Orthorhombic BeCu2SnSe4 from first principles

This crystal was modelled from BeCu2SnSe4 (I-4; itself a constructed crystal) by rearranging the Cu and Sn atoms into a pattern of space group Aem2.

Method
VASP relaxed the cell in r2SCAN, with PBE PAW potentials (Be, Cu, Se, Sn_d), a 500 eV cutoff, Gaussian smearing of 0.1 eV. That geometry also served for the hybrid HSE06 (VASP). A copy was also relaxed with PBEsol (VASP) and the machine-learned potential PET-OMat-S.

Computing times, on virtual CPUs of a shared Intel Xeon server
Method | k-points | One run
r2SCAN (VASP) | 6×6×5 | not given
r2SCAN (GPAW) | 6×6×5 | 9 min on 8 CPUs
PBEsol (VASP) | 6×6×5 | not given
mTASK (VASP) | 6×6×5 | not given
sX-LDA (VASP) | 3×3×3 | not given
HSE06 (VASP) | 6×6×6 | not given
PET-OMat-S | n/a | under 1 s on 1 CPU
One run is the wall time to compute the 16-atom cell from scratch, at fixed geometry with those k-points, plus any analysis of its bands, orbitals and charges, which differs between methods. HSE06 (VASP) takes its exact exchange from every second k-point along each axis.

HSE06 tends to make a metal's bands too wide and its moments too large, so a GGA is often nearer to measurement. The density of states is a broadened average over interpolated bands, and can be 20% or more from the value at the Fermi level itself.

Structure
Orthorhombic, Aem2 (No. 39), with a = 7.940 Å, b = 7.946 Å, c = 11.052 Å
Be 4c (0.269, 1/4, 0.2491)
Cu 4c (0.732, 1/4, 0.2509), 4b (1/2, 0, 0.0101)
Sn 4a (0, 0, 0.4877)
Se 8d (0.273, 0.012, 0.3625), 4c (0.484, 1/4, 0.1303), 4c (0.009, 1/4, 0.1469)

Stability
At 0 K, PET-OMat-S finds no imaginary vibration in a supercell of 64 atoms. In r2SCAN another ordering, of space group C2, lies 72 meV/atom lower.

Properties
Property | r2SCAN | HSE06 | PBEsol | PET-OMat-S
Formation energy (eV/atom) | −0.418 | n/a | −0.329 | −0.344
Volume per atom (Å³) | 21.79 | n/a | 21.33 | 22.30
Bulk modulus (GPa) | n/a | n/a | n/a | 57
Density of states within 0.4 eV of E_F (states/eV per atom) | 0.24 | 0.08 | 0.27 | n/a

It has no band gap in r2SCAN, and the states at the Fermi level are mainly Se p and Cu d. It has none in HSE06 either.